Relaxed structures: Fm-3m MgO(100) on Fm-3m PbSe(100)

2 cells of MgO(100) on 1 of PbSe(100), with [010] along [011]; the film is strained by +3.8% and +3.8% in the plane and −1.8% along its normal. The learned potential PET-MAD placed the film on the substrate, for up to three pairs of terminations. DFT then relaxed up to 6 Å on each side of the interface, with the rest of the substrate held and the rest of the film rigid, and the same atoms of each slab alone.

The strained slab of Fm-3m MgO(100) alone (18 Mg and 18 O atoms), relaxed in r2SCAN+rVV10:
36
Lattice="4.3452 0 0 0 4.3452 0 0 0 30.24" pbc="T T F"
O 2.168 0.396 6.867
Mg 4.341 0.396 6.913
Mg 2.168 2.568 6.913
O 4.341 2.569 6.867
Mg 2.168 0.396 8.946
Mg 4.341 2.569 8.946
O 4.341 0.396 8.954
O 2.168 2.569 8.954
O 2.168 0.396 11.007
Mg 4.341 0.396 11.009
Mg 2.168 2.569 11.009
O 4.341 2.569 11.007
Mg 2.168 0.396 13.066
O 4.341 0.396 13.066
O 2.168 2.569 13.066
Mg 4.341 2.569 13.066
O 2.168 0.396 15.12
Mg 4.341 0.396 15.12
Mg 2.168 2.569 15.12
O 4.341 2.569 15.12
Mg 2.168 0.396 17.174
O 4.341 0.396 17.174
O 2.168 2.569 17.174
Mg 4.341 2.569 17.174
O 2.167 0.394 19.219
Mg 4.338 0.395 19.233
Mg 2.165 2.568 19.233
O 4.34 2.567 19.219
Mg 2.17 0.396 21.291
O 4.339 0.394 21.273
O 2.166 2.566 21.273
Mg 4.342 2.568 21.291
Mg 4.342 0.394 23.337
Mg 2.169 2.566 23.337
O 2.168 0.393 23.361
O 4.34 2.566 23.361
